RbNa2Au3Sb2 (R-3m)

This crystal was derived from RbNa2Au3Bi2 (R-3m; itself a constructed crystal) by replacing Bi by Sb.

Method
We optimised the atoms and lattice with plane-wave PBEsol in VASP, keeping the symmetry. For comparison we relaxed it with the hybrid HSE06 (VASP), the machine-learned potential SevenNet-l3i5+D3(BJ) and r2SCAN (VASP).

Computing times, on virtual CPUs of a shared Intel Xeon server
Method | k-points | One run
PBEsol (VASP) | 6×6×6 | 94 s on 1 CPU
r2SCAN (VASP) | 6×6×6 | 3.2 min on 2 CPUs
HSE06 (VASP) | 3×3×3 | 2.8 min on 16 CPUs
HSE12 (VASP) | 3×3×3 | 3 min on 16 CPUs
SevenNet-l3i5+D3(BJ) | n/a | under 1 s on 1 CPU
One run is the wall time to compute the 8-atom cell from scratch, at fixed geometry with those k-points, plus any analysis of its bands, orbitals and charges, which differs between methods. Semilocal runs correct the energies, forces and stresses of HSE06 (VASP) and HSE12 (VASP) for a coarse k-mesh, and a single run's time leaves them out.

Spin-orbit coupling is left out of the properties listed below, though the crystal holds Sb. The HSE06 k-mesh is coarse, which can put its gap about 0.1 eV off.

Structure
The crystal is trigonal (R-3m). Its primitive cell in extended XYZ format, in Å:
8
Lattice="-5.85 0 0 2.925 -5.0663 0 2.925 1.6888 7.0929" pbc="T T T"
Na -2.925 -1.689 1.924
Na 2.925 -1.689 5.169
Rb 0 0 0
Au 0 -1.689 3.546
Au 1.463 0.844 3.546
Au -1.463 0.844 3.546
Sb 0 0 5.641
Sb 0 -3.378 1.452

Properties
Property | PBEsol | HSE06 | SevenNet-l3i5+D3(BJ) | r2SCAN
Band gap (eV) | 0.06 | 0.77 | n/a | 0.50
Formation energy (eV/atom) | −0.383 | −0.462 | −0.397 | −0.497
Volume per atom (Å³) | 26.28 | 27.76 | 26.28 | 27.29
Bulk modulus (GPa) | 28 | n/a | 30 | n/a
Harmonic-mean hole mass (m_e) | n/a | 0.20 | n/a | 0.15
Shear modulus (GPa) | 15 | n/a | 11 | n/a
Debye temperature from elasticity (K) | 159 | n/a | 134 | n/a

The PBEsol gap is so narrow that the bands may be crossed or inverted.

Stability
At 0 K, PBEsol finds no imaginary vibration at the zone centre.